Relaxed structures from a DFT study of Si substituting for Ru at the Σ5 (210)[001] symmetric tilt grain boundary in CsCl-type RuAl

They can include metastable forms and reference structures, such as a clean host or a free molecule. Learned potentials proposed many of the starting structures, and made any amorphous part.

A periodic cell (Al102Ru101Si), relaxed in r2SCAN with the first 36 atoms held:
204
Lattice="8.9491 0 0 0 13.3405 0 0 0 23.1187" pbc="T T T"
Al 1.492 8.792 0.239
Al 4.475 8.792 0.239
Al 7.458 8.792 0.239
Ru 0 10.866 0.193
Ru 2.983 10.866 0.193
Ru 5.966 10.866 0.193
Al 1.492 2.019 0.323
Al 4.475 2.019 0.323
Al 7.458 2.019 0.323
Ru 0 4.009 0.529
Ru 2.983 4.009 0.529
Ru 5.966 4.009 0.529
Al 1.492 5.805 1.626
Al 4.475 5.805 1.626
Al 7.458 5.805 1.626
Al 1.492 12.457 1.63
Al 4.475 12.457 1.63
Al 7.458 12.457 1.63
Ru 0 7.885 1.984
Ru 2.983 7.885 1.984
Ru 5.966 7.885 1.984
Al 1.492 3.628 21.249
Al 4.475 3.628 21.249
Al 7.458 3.628 21.249
Ru 0 8.159 21.508
Ru 2.983 8.159 21.508
Ru 5.966 8.159 21.508
Ru 0 1.497 21.608
Ru 2.983 1.497 21.608
Ru 5.966 1.497 21.608
Al 1.492 12.789 22.153
Al 4.475 12.789 22.153
Al 7.458 12.789 22.153
Ru 1.492 6.187 22.344
Ru 4.475 6.187 22.344
Ru 7.458 6.187 22.344
Ru 0.001 1.174 2.058
Ru 2.983 1.173 2.057
Ru 5.966 1.173 2.056
Al 1.492 3.222 2.718
Al 4.475 3.223 2.719
Al 7.458 3.223 2.719
Al 1.492 9.859 2.741
Al 4.475 9.856 2.748
Al 7.459 9.856 2.748
Ru 0.001 5.173 3.472
Ru 2.983 5.173 3.471
Ru 5.967 5.175 3.474
Ru 0.001 11.802 3.455
Ru 2.983 11.801 3.455
Ru 5.966 11.803 3.456
Al 1.492 0.502 4.096
Al 4.474 0.502 4.095
Al 7.459 0.502 4.095
Al 1.492 7.204 4.065
Al 4.477 7.202 4.074
Al 7.456 7.202 4.074
Ru 0.001 2.503 4.718
Ru 2.983 2.503 4.718
Ru 5.967 2.5 4.717
Ru 0.007 9.168 4.732
Ru 2.978 9.168 4.731
Ru 5.967 9.167 4.734
Al 1.492 4.473 5.467
Al 4.469 4.475 5.462
Al 7.464 4.476 5.463
Al 1.492 11.131 5.495
Al 4.478 11.129 5.491
Al 7.455 11.129 5.491
Ru 0.008 6.519 6.074
Ru 2.976 6.518 6.074
Ru 5.966 6.509 6.092
Ru 2.986 13.155 6.074
Ru 5.966 13.151 6.077
Ru 8.947 13.155 6.075
Al 1.492 1.835 6.713
Al 4.472 1.833 6.716
Al 7.461 1.833 6.716
Al 4.456 8.503 6.719
Al 7.477 8.503 6.72
Al 1.492 8.511 6.762
Ru 5.966 3.816 7.449
Ru 0.006 3.815 7.459
Ru 2.978 3.815 7.459
Ru 5.967 10.417 7.51
Ru 2.998 10.456 7.49
Ru 8.935 10.456 7.49
Al 4.435 5.833 8.007
Al 7.498 5.833 8.007
Al 1.492 5.855 8.01
Al 1.492 12.486 8.027
Al 4.49 12.493 8.046
Al 7.442 12.493 8.046
Ru 0.01 1.154 8.733
Ru 2.974 1.154 8.733
Ru 5.966 1.179 8.736
Ru 5.966 7.778 8.812
Ru 3.03 7.831 8.869
Ru 8.903 7.832 8.87
Al 1.491 3.089 9.485
Al 4.407 3.059 9.469
Al 7.526 3.059 9.469
Al 1.493 9.788 9.478
Al 4.505 9.755 9.588
Al 7.426 9.755 9.588
Ru 5.967 5.034 9.91
Ru 0.036 5.219 10.045
Ru 2.948 5.217 10.044
Ru 0.01 11.829 10.051
Ru 2.974 11.83 10.051
Ru 5.966 11.837 10.085
Al 1.492 0.517 10.608
Al 4.471 0.52 10.595
Al 7.462 0.52 10.595
Si 1.492 7.239 10.563
Ru 4.679 7.039 10.836
Ru 7.254 7.039 10.838
Ru 0.014 9.053 11.704
Ru 2.97 9.051 11.704
Ru 0.001 2.418 11.753
Ru 2.981 2.418 11.753
Ru 5.966 2.424 11.75
Al 4.476 4.476 11.805
Al 7.456 4.476 11.805
Al 1.492 4.476 11.858
Al 1.492 11.154 11.861
Al 4.421 11.224 11.871
Al 7.511 11.223 11.871
Ru 5.965 9.299 12.004
Al 1.491 7.452 13.139
Al 1.491 0.845 13.198
Al 4.466 0.834 13.187
Al 7.465 0.834 13.187
Al 4.481 7.534 13.189
Al 7.451 7.535 13.189
Ru 5.966 5.466 13.497
Ru 3 5.41 13.563
Ru 8.932 5.41 13.563
Ru 0.02 12.112 13.596
Ru 2.963 12.113 13.596
Ru 5.966 12.12 13.556
Al 1.492 3.439 14.324
Al 4.492 3.44 14.305
Al 7.44 3.44 14.305
Al 1.491 10.096 14.323
Al 4.501 10.106 14.297
Al 7.431 10.106 14.297
Ru 2.986 1.506 15.027
Ru 5.966 1.5 15.014
Ru 8.945 1.506 15.027
Ru 0.009 8.153 14.987
Ru 2.974 8.153 14.987
Ru 5.966 8.156 15.021
Al 1.492 6.114 15.615
Al 4.48 6.12 15.617
Al 7.453 6.119 15.617
Al 4.481 12.809 15.641
Al 7.451 12.809 15.641
Al 1.491 12.816 15.663
Ru 2.987 4.147 16.284
Ru 8.946 4.147 16.284
Ru 5.966 4.153 16.276
Ru 2.99 10.831 16.266
Ru 5.966 10.831 16.28
Ru 8.942 10.83 16.267
Al 1.492 8.864 17.001
Al 4.469 8.86 17.005
Al 7.463 8.86 17.005
Al 1.492 2.21 17.083
Al 4.479 2.211 17.079
Al 7.453 2.211 17.079
Ru 2.986 0.19 17.636
Ru 5.966 0.188 17.634
Ru 8.946 0.19 17.636
Ru 0.001 6.823 17.604
Ru 2.983 6.823 17.604
Ru 5.966 6.821 17.609
Al 1.492 4.834 18.259
Al 4.474 4.834 18.26
Al 7.459 4.835 18.26
Al 1.492 11.509 18.258
Al 4.473 11.509 18.266
Al 7.459 11.509 18.266
Ru 0.002 9.533 18.995
Ru 2.982 9.532 18.995
Ru 5.967 9.533 18.997
Ru 0 2.931 19.11
Ru 2.984 2.932 19.11
Ru 5.967 2.933 19.11
Al 1.492 7.509 19.521
Al 4.474 7.51 19.523
Al 7.459 7.51 19.523
Al 1.492 0.85 19.594
Al 4.476 0.851 19.596
Al 7.457 0.851 19.596
Ru 0.001 12.168 20.287
Ru 2.983 12.168 20.287
Ru 5.966 12.168 20.288
Ru 5.966 5.548 20.363
Ru 0 5.551 20.36
Ru 2.984 5.551 20.36
Al 1.492 10.253 21.02
Al 4.474 10.253 21.019
Al 7.459 10.253 21.019

A periodic cell (Al102Ru101Si), relaxed in r2SCAN with the first 36 atoms held:
204
Lattice="8.9491 0 0 0 13.3405 0 0 0 23.1187" pbc="T T T"
Al 1.492 8.792 0.239
Al 4.475 8.792 0.239
Al 7.458 8.792 0.239
Ru 0 10.866 0.193
Ru 2.983 10.866 0.193
Ru 5.966 10.866 0.193
Al 1.492 2.019 0.323
Al 4.475 2.019 0.323
Al 7.458 2.019 0.323
Ru 0 4.009 0.529
Ru 2.983 4.009 0.529
Ru 5.966 4.009 0.529
Al 1.492 5.805 1.626
Al 4.475 5.805 1.626
Al 7.458 5.805 1.626
Al 1.492 12.457 1.63
Al 4.475 12.457 1.63
Al 7.458 12.457 1.63
Ru 0 7.885 1.984
Ru 2.983 7.885 1.984
Ru 5.966 7.885 1.984
Al 1.492 3.628 21.249
Al 4.475 3.628 21.249
Al 7.458 3.628 21.249
Ru 0 8.159 21.508
Ru 2.983 8.159 21.508
Ru 5.966 8.159 21.508
Ru 0 1.497 21.608
Ru 2.983 1.497 21.608
Ru 5.966 1.497 21.608
Al 1.492 12.789 22.153
Al 4.475 12.789 22.153
Al 7.458 12.789 22.153
Ru 1.492 6.187 22.344
Ru 4.475 6.187 22.344
Ru 7.458 6.187 22.344
Ru 0 1.171 2.055
Ru 2.983 1.172 2.057
Ru 5.966 1.173 2.057
Al 1.486 3.225 2.72
Al 4.475 3.222 2.719
Al 7.464 3.225 2.72
Al 1.483 9.871 2.72
Al 4.475 9.887 2.684
Al 7.467 9.871 2.72
Ru 0.001 5.189 3.482
Ru 2.979 5.17 3.467
Ru 5.971 5.17 3.467
Ru 0.001 11.806 3.462
Ru 2.982 11.808 3.461
Ru 5.968 11.808 3.46
Al 1.489 0.498 4.1
Al 4.475 0.499 4.105
Al 7.461 0.498 4.1
Al 1.488 7.198 4.077
Al 4.475 7.195 4.056
Al 7.462 7.199 4.077
Ru 0 2.499 4.715
Ru 2.978 2.496 4.713
Ru 5.972 2.497 4.713
Ru 0.001 9.17 4.719
Ru 3.002 9.189 4.669
Ru 5.948 9.189 4.669
Al 4.475 4.457 5.443
Al 1.48 4.478 5.464
Al 7.47 4.477 5.464
Al 1.491 11.113 5.516
Al 4.475 11.131 5.514
Al 7.459 11.113 5.515
Ru 2.992 6.505 6.063
Ru 5.958 6.504 6.062
Ru 0 13.121 6.091
Ru 2.974 13.135 6.087
Ru 5.976 13.135 6.087
Ru 0 6.577 6.204
Al 1.587 8.533 6.596
Al 7.361 8.533 6.594
Al 1.485 1.82 6.707
Al 4.475 1.803 6.694
Al 7.465 1.82 6.707
Al 4.476 8.512 6.651
Ru 2.998 3.782 7.438
Ru 5.951 3.781 7.438
Ru 0 3.802 7.456
Ru 2.989 10.407 7.545
Ru 5.961 10.408 7.545
Ru 0 10.249 7.614
Al 1.552 5.76 7.987
Al 4.476 5.793 7.986
Al 7.397 5.76 7.986
Al 4.474 12.497 8.045
Al 1.482 12.466 8.051
Al 7.468 12.467 8.052
Si 8.947 7.902 8.601
Ru 0 1.169 8.735
Ru 2.983 1.179 8.731
Ru 5.967 1.179 8.731
Ru 3.024 7.808 8.749
Ru 5.928 7.807 8.75
Al 1.505 3.099 9.469
Al 4.475 3.124 9.478
Al 7.444 3.099 9.469
Al 1.549 9.776 9.693
Al 4.475 9.761 9.68
Al 7.401 9.777 9.695
Ru 0.001 5.188 9.969
Ru 2.968 5.231 9.991
Ru 5.982 5.231 9.99
Ru 0 11.833 10.062
Ru 2.99 11.87 10.067
Ru 5.96 11.87 10.068
Al 1.491 0.564 10.597
Al 4.475 0.583 10.599
Al 7.459 0.564 10.597
Ru 1.311 7.311 10.609
Ru 7.633 7.31 10.613
Ru 4.474 7.219 10.761
Ru -0.001 2.471 11.764
Ru 2.982 2.486 11.776
Ru 5.966 2.486 11.777
Al 1.484 4.56 11.816
Al 4.475 4.566 11.81
Al 7.465 4.56 11.816
Al 1.49 11.332 11.896
Al 4.474 11.327 11.899
Al 7.459 11.333 11.896
Ru 0 9.301 12.063
Ru 2.979 9.334 12.079
Ru 5.969 9.335 12.082
Al 1.516 7.489 13.113
Al 7.434 7.489 13.114
Al 1.49 0.867 13.194
Al 4.474 0.865 13.195
Al 7.458 0.867 13.194
Al 4.475 7.516 13.17
Ru 0 5.44 13.557
Ru 2.988 5.431 13.566
Ru 5.961 5.431 13.566
Ru 0 12.157 13.629
Ru 2.982 12.159 13.625
Ru 5.967 12.159 13.626
Al 1.495 3.456 14.293
Al 4.475 3.45 14.29
Al 7.454 3.455 14.293
Al 1.494 10.1 14.274
Al 4.474 10.1 14.274
Al 7.455 10.1 14.274
Ru -0.001 1.528 15.028
Ru 2.982 1.526 15.028
Ru 5.965 1.526 15.028
Ru 0 8.149 14.977
Ru 2.976 8.152 15
Ru 5.974 8.152 15
Al 1.491 6.135 15.618
Al 4.475 6.135 15.626
Al 7.459 6.135 15.618
Al 1.492 12.834 15.665
Al 4.474 12.832 15.665
Al 7.456 12.834 15.665
Ru 0 4.16 16.28
Ru 2.984 4.159 16.282
Ru 5.966 4.159 16.281
Ru 0 10.832 16.261
Ru 2.983 10.832 16.266
Ru 5.966 10.832 16.266
Al 1.486 8.86 16.989
Al 4.475 8.86 16.991
Al 7.464 8.86 16.989
Al 1.492 2.221 17.083
Al 4.475 2.221 17.084
Al 7.457 2.221 17.083
Ru 0 0.197 17.641
Ru 2.983 0.196 17.642
Ru 5.965 0.196 17.643
Ru 0.001 6.824 17.608
Ru 2.983 6.826 17.613
Ru 5.967 6.826 17.613
Al 1.492 4.836 18.259
Al 4.475 4.836 18.26
Al 7.458 4.836 18.259
Al 1.491 11.511 18.258
Al 4.475 11.51 18.259
Al 7.459 11.511 18.258
Ru 0.001 9.535 18.989
Ru 2.982 9.534 18.989
Ru 5.968 9.534 18.989
Ru 0 2.936 19.11
Ru 2.983 2.937 19.113
Ru 5.966 2.937 19.113
Al 1.491 7.514 19.525
Al 4.475 7.515 19.526
Al 7.459 7.514 19.525
Al 1.491 0.854 19.599
Al 4.475 0.854 19.599
Al 7.458 0.854 19.599
Ru 0 12.168 20.285
Ru 2.983 12.168 20.285
Ru 5.966 12.168 20.285
Ru 0.001 5.552 20.361
Ru 2.983 5.55 20.363
Ru 5.966 5.55 20.363
Al 1.492 10.252 21.013
Al 4.475 10.251 21.012
Al 7.458 10.252 21.013

A periodic cell (Al102Ru101Si), relaxed in r2SCAN with the first 36 atoms held:
204
Lattice="8.9491 0 0 0 13.3405 0 0 0 23.1187" pbc="T T T"
Al 1.492 8.792 0.239
Al 4.475 8.792 0.239
Al 7.458 8.792 0.239
Ru 0 10.866 0.193
Ru 2.983 10.866 0.193
Ru 5.966 10.866 0.193
Al 1.492 2.019 0.323
Al 4.475 2.019 0.323
Al 7.458 2.019 0.323
Ru 0 4.009 0.529
Ru 2.983 4.009 0.529
Ru 5.966 4.009 0.529
Al 1.492 5.805 1.626
Al 4.475 5.805 1.626
Al 7.458 5.805 1.626
Al 1.492 12.457 1.63
Al 4.475 12.457 1.63
Al 7.458 12.457 1.63
Ru 0 7.885 1.984
Ru 2.983 7.885 1.984
Ru 5.966 7.885 1.984
Al 1.492 3.628 21.249
Al 4.475 3.628 21.249
Al 7.458 3.628 21.249
Ru 0 8.159 21.508
Ru 2.983 8.159 21.508
Ru 5.966 8.159 21.508
Ru 0 1.497 21.608
Ru 2.983 1.497 21.608
Ru 5.966 1.497 21.608
Al 1.492 12.789 22.153
Al 4.475 12.789 22.153
Al 7.458 12.789 22.153
Ru 1.492 6.187 22.344
Ru 4.475 6.187 22.344
Ru 7.458 6.187 22.344
Ru 0 1.179 2.065
Ru 2.983 1.17 2.056
Ru 5.965 1.169 2.054
Al 1.488 3.22 2.723
Al 4.473 3.217 2.724
Al 7.459 3.22 2.722
Al 1.492 9.865 2.737
Al 4.47 9.865 2.74
Al 7.455 9.861 2.744
Ru 0 5.167 3.469
Ru 2.978 5.169 3.471
Ru 5.965 5.169 3.465
Ru 2.982 11.802 3.463
Ru 5.965 11.803 3.465
Ru 8.948 11.803 3.462
Al 4.455 7.228 4.016
Al 7.468 7.214 4.048
Al 1.487 0.5 4.102
Al 4.472 0.501 4.1
Al 7.461 0.5 4.101
Al 1.485 7.211 4.051
Ru 2.968 2.494 4.721
Ru 5.975 2.491 4.715
Ru 8.948 2.505 4.745
Ru 0.005 9.18 4.724
Ru 2.974 9.177 4.734
Ru 5.955 9.177 4.728
Al 4.465 4.44 5.448
Al 1.482 4.464 5.484
Al 7.463 4.467 5.459
Al 1.487 11.123 5.521
Al 4.469 11.12 5.522
Al 7.458 11.12 5.517
Ru 0.009 6.52 6.046
Ru 2.996 6.516 6.026
Ru 5.909 6.531 5.979
Ru 0.001 13.149 6.089
Ru 2.976 13.144 6.082
Ru 5.971 13.141 6.08
Al 1.482 1.848 6.735
Al 4.471 1.817 6.702
Al 7.471 1.838 6.732
Al 1.503 8.495 6.74
Al 4.435 8.505 6.743
Al 7.453 8.5 6.684
Ru 5.961 3.787 7.435
Ru 2.993 3.806 7.469
Ru 2.971 10.413 7.547
Ru 5.963 10.392 7.542
Ru 8.944 10.393 7.532
Ru 8.932 3.936 7.633
Al 7.323 5.911 7.795
Al 1.584 5.889 7.931
Al 4.475 5.839 7.958
Al 1.485 12.474 8.041
Al 4.475 12.466 8.031
Al 7.466 12.47 8.04
Ru 2.994 1.14 8.726
Ru 5.963 1.133 8.725
Ru 0.009 1.17 8.754
Ru 5.957 7.78 8.801
Ru 8.908 7.762 8.813
Ru 2.967 7.751 8.944
Al 1.529 3.034 9.489
Al 4.49 3.045 9.468
Al 7.447 2.987 9.512
Si 8.759 5.345 9.71
Al 1.471 9.687 9.671
Al 4.467 9.693 9.662
Al 7.46 9.714 9.66
Ru 6.071 5.118 9.907
Ru 3.062 5.139 9.967
Ru 2.988 11.816 10.047
Ru 5.962 11.812 10.046
Ru 0.005 11.824 10.053
Al 1.516 0.509 10.602
Al 4.475 0.517 10.6
Al 7.451 0.495 10.602
Ru 1.285 6.851 10.837
Ru 4.633 7.082 10.841
Ru 7.378 7.155 10.83
Ru 5.993 2.446 11.736
Ru 2.993 2.469 11.736
Ru 0.014 2.377 11.772
Al 1.438 4.489 11.765
Al 4.536 4.522 11.793
Al 7.512 4.507 11.827
Al 1.507 11.28 11.876
Al 4.474 11.269 11.879
Al 7.454 11.295 11.879
Ru 2.982 9.252 11.966
Ru 8.943 9.3 12.033
Ru 5.987 9.278 12.073
Al 1.517 0.848 13.201
Al 7.454 0.848 13.206
Al 4.482 0.862 13.191
Al 1.494 7.526 13.17
Al 4.476 7.525 13.203
Al 7.495 7.518 13.22
Ru 2.986 5.433 13.498
Ru 5.987 5.459 13.533
Ru 0.031 5.439 13.563
Ru 2.994 12.133 13.608
Ru 5.964 12.139 13.607
Ru 0.01 12.151 13.595
Al 1.509 3.453 14.292
Al 4.483 3.472 14.293
Al 7.466 3.46 14.316
Al 1.491 10.102 14.27
Al 4.486 10.095 14.279
Al 7.47 10.102 14.275
Ru 0.01 1.52 15.029
Ru 2.997 1.52 15.026
Ru 5.969 1.524 15.028
Ru 0.021 8.16 15.034
Ru 2.985 8.162 15.017
Ru 5.976 8.16 15.032
Al 1.514 6.12 15.618
Al 4.475 6.119 15.606
Al 7.467 6.12 15.624
Al 1.497 12.826 15.656
Al 4.482 12.825 15.658
Al 7.465 12.826 15.653
Ru 0.013 4.152 16.284
Ru 2.992 4.152 16.276
Ru 5.971 4.158 16.281
Ru 0.006 10.835 16.265
Ru 2.989 10.835 16.263
Ru 5.974 10.834 16.268
Al 1.502 8.871 17.017
Al 4.478 8.869 17.011
Al 7.465 8.868 17.014
Al 1.499 2.215 17.084
Al 4.481 2.217 17.087
Al 7.465 2.218 17.084
Ru 0.005 0.192 17.641
Ru 2.988 0.193 17.639
Ru 5.972 0.194 17.638
Ru 0.008 6.823 17.611
Ru 2.991 6.824 17.61
Ru 5.97 6.822 17.609
Al 1.499 4.835 18.261
Al 4.478 4.835 18.261
Al 7.465 4.835 18.26
Al 1.497 11.511 18.26
Al 4.478 11.511 18.259
Al 7.462 11.511 18.261
Ru 0.004 9.537 19
Ru 2.988 9.536 19.001
Ru 5.97 9.536 19
Ru 0.005 2.933 19.115
Ru 2.987 2.933 19.112
Ru 5.971 2.935 19.113
Al 1.495 7.511 19.526
Al 4.478 7.511 19.526
Al 7.46 7.511 19.524
Al 1.495 0.851 19.598
Al 4.478 0.852 19.597
Al 7.46 0.852 19.598
Ru 0.002 12.168 20.287
Ru 2.986 12.168 20.286
Ru 5.968 12.168 20.286
Ru 0.002 5.549 20.364
Ru 2.985 5.55 20.363
Ru 5.968 5.55 20.363
Al 1.494 10.255 21.022
Al 4.477 10.255 21.023
Al 7.46 10.254 21.022

A periodic cell (Al102Ru101Si), relaxed in r2SCAN with the first 36 atoms held:
204
Lattice="8.9491 0 0 0 13.3405 0 0 0 23.1187" pbc="T T T"
Al 1.492 8.792 0.239
Al 4.475 8.792 0.239
Al 7.458 8.792 0.239
Ru 0 10.866 0.193
Ru 2.983 10.866 0.193
Ru 5.966 10.866 0.193
Al 1.492 2.019 0.323
Al 4.475 2.019 0.323
Al 7.458 2.019 0.323
Ru 0 4.009 0.529
Ru 2.983 4.009 0.529
Ru 5.966 4.009 0.529
Al 1.492 5.805 1.626
Al 4.475 5.805 1.626
Al 7.458 5.805 1.626
Al 1.492 12.457 1.63
Al 4.475 12.457 1.63
Al 7.458 12.457 1.63
Ru 0 7.885 1.984
Ru 2.983 7.885 1.984
Ru 5.966 7.885 1.984
Al 1.492 3.628 21.249
Al 4.475 3.628 21.249
Al 7.458 3.628 21.249
Ru 0 8.159 21.508
Ru 2.983 8.159 21.508
Ru 5.966 8.159 21.508
Ru 0 1.497 21.608
Ru 2.983 1.497 21.608
Ru 5.966 1.497 21.608
Al 1.492 12.789 22.153
Al 4.475 12.789 22.153
Al 7.458 12.789 22.153
Ru 1.492 6.187 22.344
Ru 4.475 6.187 22.344
Ru 7.458 6.187 22.344
Ru 0 1.166 2.049
Ru 2.983 1.166 2.049
Ru 5.967 1.166 2.049
Al 1.491 3.22 2.711
Al 4.475 3.219 2.711
Al 7.458 3.22 2.711
Al 1.49 9.854 2.745
Al 4.475 9.854 2.746
Al 7.46 9.854 2.746
Ru 0 5.168 3.467
Ru 2.983 5.166 3.465
Ru 5.966 5.166 3.465
Ru 0 11.792 3.459
Ru 2.983 11.793 3.458
Ru 5.967 11.793 3.458
Al 1.492 0.492 4.087
Al 4.475 0.492 4.087
Al 7.458 0.492 4.087
Al 1.491 7.198 4.062
Al 4.475 7.198 4.062
Al 7.459 7.198 4.062
Ru 0 2.49 4.701
Ru 2.983 2.489 4.7
Ru 5.967 2.489 4.7
Ru 0.001 9.161 4.734
Ru 2.981 9.16 4.73
Ru 5.969 9.161 4.73
Al 1.49 4.46 5.448
Al 4.475 4.458 5.448
Al 7.459 4.46 5.449
Al 1.494 11.105 5.512
Al 4.475 11.106 5.505
Al 7.457 11.105 5.512
Ru 0 6.507 6.066
Ru 2.981 6.502 6.058
Ru 5.968 6.501 6.058
Ru 0.001 13.13 6.063
Ru 2.985 13.131 6.065
Ru 5.966 13.131 6.065
Al 1.49 1.813 6.691
Al 4.475 1.816 6.69
Al 7.46 1.813 6.691
Al 1.487 8.488 6.731
Al 4.475 8.482 6.711
Al 7.462 8.488 6.731
Ru 0 3.793 7.431
Ru 2.979 3.788 7.431
Ru 5.97 3.788 7.431
Ru 0 10.409 7.531
Ru 2.993 10.396 7.532
Ru 5.957 10.396 7.532
Al 1.487 5.826 7.979
Al 4.475 5.805 7.967
Al 7.463 5.825 7.979
Al 1.5 12.474 8.021
Al 4.475 12.476 8.024
Al 7.451 12.475 8.021
Ru 0.001 1.148 8.705
Ru 2.985 1.155 8.71
Ru 5.965 1.155 8.71
Ru 2.995 7.763 8.83
Ru 5.954 7.763 8.831
Ru 0 7.798 8.88
Al 1.481 3.061 9.448
Al 7.47 3.061 9.448
Al 4.475 3.058 9.451
Al 1.528 9.729 9.612
Al 7.422 9.729 9.612
Al 4.475 9.7 9.671
Ru 2.989 5.132 9.941
Ru 5.963 5.131 9.941
Ru 0.001 5.167 9.946
Ru 0.001 11.841 10.023
Ru 2.99 11.837 10.04
Ru 5.96 11.837 10.04
Al 1.497 0.529 10.578
Al 4.475 0.539 10.587
Al 7.454 0.529 10.578
Ru 1.56 7.096 10.821
Ru 4.474 7.095 10.815
Ru 7.388 7.097 10.821
Ru 0 2.395 11.691
Ru 2.981 2.459 11.737
Ru 5.969 2.459 11.738
Ru 0 9.233 11.735
Al 1.468 4.509 11.794
Al 4.475 4.525 11.801
Al 7.482 4.509 11.794
Al 1.478 11.305 11.852
Al 4.475 11.305 11.869
Al 7.472 11.305 11.852
Ru 2.964 9.337 12.1
Ru 5.985 9.336 12.101
Al 1.491 0.875 13.178
Al 4.474 0.891 13.181
Al 7.458 0.875 13.178
Al 1.434 7.575 13.191
Al 4.475 7.56 13.206
Al 7.517 7.575 13.192
Ru 0.001 5.484 13.542
Ru 2.963 5.483 13.524
Ru 5.987 5.483 13.524
Ru 0 12.141 13.601
Ru 2.984 12.179 13.58
Ru 5.966 12.18 13.579
Al 1.556 10.176 14.236
Al 7.394 10.176 14.237
Al 1.505 3.469 14.298
Al 4.475 3.485 14.289
Al 7.445 3.469 14.298
Al 4.475 10.121 14.272
Ru 0 1.529 15.011
Ru 2.981 1.532 15.016
Ru 5.968 1.532 15.016
Ru 2.904 8.172 15.028
Ru 6.045 8.172 15.028
Si 0.002 8.25 15.371
Al 1.549 6.053 15.611
Al 4.475 6.127 15.605
Al 7.401 6.054 15.611
Al 1.483 12.822 15.648
Al 4.475 12.848 15.643
Al 7.466 12.822 15.648
Ru 0.001 10.677 16.198
Ru 3.001 4.145 16.288
Ru 5.95 4.145 16.288
Ru 0.001 4.176 16.259
Ru 2.988 10.851 16.26
Ru 5.962 10.85 16.26
Al 4.475 8.886 17.021
Al 1.483 2.216 17.073
Al 4.475 2.203 17.086
Al 7.467 2.216 17.073
Al 1.634 8.942 17.166
Al 7.316 8.942 17.166
Ru 0 6.933 17.463
Ru 0 0.17 17.629
Ru 2.975 0.2 17.634
Ru 5.974 0.2 17.634
Ru 2.983 6.832 17.603
Ru 5.967 6.831 17.603
Al 1.48 4.858 18.247
Al 7.471 4.857 18.248
Al 4.475 4.839 18.269
Al 1.494 11.513 18.258
Al 4.475 11.54 18.255
Al 7.456 11.513 18.257
Ru 0 9.547 19.006
Ru 0.001 2.948 19.096
Ru 2.977 2.943 19.107
Ru 5.972 2.943 19.107
Ru 3.027 9.559 19.065
Ru 5.923 9.559 19.065
Al 1.483 7.511 19.521
Al 4.475 7.488 19.531
Al 7.467 7.51 19.521
Al 1.488 0.861 19.593
Al 4.475 0.863 19.591
Al 7.462 0.862 19.593
Ru 0.001 5.558 20.349
Ru 0 12.178 20.285
Ru 2.982 12.178 20.287
Ru 5.968 12.178 20.287
Ru 2.977 5.548 20.363
Ru 5.973 5.548 20.364
Al 1.482 10.262 21.032
Al 7.468 10.262 21.033
Al 4.475 10.282 21.086
